Relaxed point defects in Ag2HgSiTe3Se (Cm)

Each is one defect in a periodic cell, named by the atoms that it adds and removes. Nearby atoms may have rearranged, and its site needn't be the most stable one. Unless it was free, the lattice is the bulk crystal's, which may come from another functional.

One interstitial Te atom (Ag12Hg6Se6Si6Te19, charge -1, atomic moments summing to 0.6 μB), loosely relaxed in r2SCAN+rVV10:
49
Lattice="8.7891 -4.3516 -6.0514 4.5601 -8.7032 6.0523 -4.5601 -8.7032 -6.0523" pbc="T T T"
Hg 5.553 -13.083 -8.997
Si 6.166 -8.896 -8.92
Se 4.199 -8.72 -7.815
Te 3.425 -12.843 -7.282
Ag 4.303 -15.23 -6.118
Ag -0.301 -10.985 -6.147
Ag 4.421 -6.771 -6.126
Ag 8.422 -6.501 -6.006
Ag 4.171 -10.466 -5.882
Ag 8.659 -11.238 -5.727
Te 6.443 -19.862 -4.642
Te 1.953 -15.419 -4.569
Te 6.477 -14.865 -4.549
Te -2.574 -10.889 -4.535
Te -2.498 -6.48 -4.456
Te 1.785 -10.572 -4.422
Te 1.956 -6.776 -4.412
Te 6.269 -10.944 -4.207
Te 6.32 -6.43 -4.234
Hg 6.195 -17.388 -3.393
Hg 1.455 -13.066 -3.113
Hg 1.52 -4.302 -3.133
Si 5.922 -13.061 -2.862
Si 10.732 -8.477 -2.939
Si 6.087 -4.298 -2.937
Te 9.578 -12.055 -2.831
Si 1.33 -8.652 -2.822
Hg 5.791 -8.759 -2.227
Se 8.789 -8.46 -1.783
Se 3.97 -13.074 -1.723
Se 4.185 -4.325 -1.702
Se -0.607 -8.601 -1.645
Te 4.072 -17.331 -1.526
Te -0.638 -12.719 -1.31
Te -0.611 -4.51 -1.302
Te 7.58 -13.227 -0.968
Te 2.935 -8.753 -0.878
Ag 4.637 -6.628 -0.549
Ag 4.642 -10.889 -0.379
Ag 8.986 -10.618 -0.331
Ag -0.034 -15.084 -0.164
Ag 4.371 -15.008 0.009
Ag 0.181 -10.285 0.22
Te 2.321 -11.491 1.441
Te 2.339 -5.935 1.418
Te 6.664 -10.645 1.477
Si 6.567 -8.684 3.082
Hg 2.822 -9.507 3.27
Se 4.898 -8.678 4.644
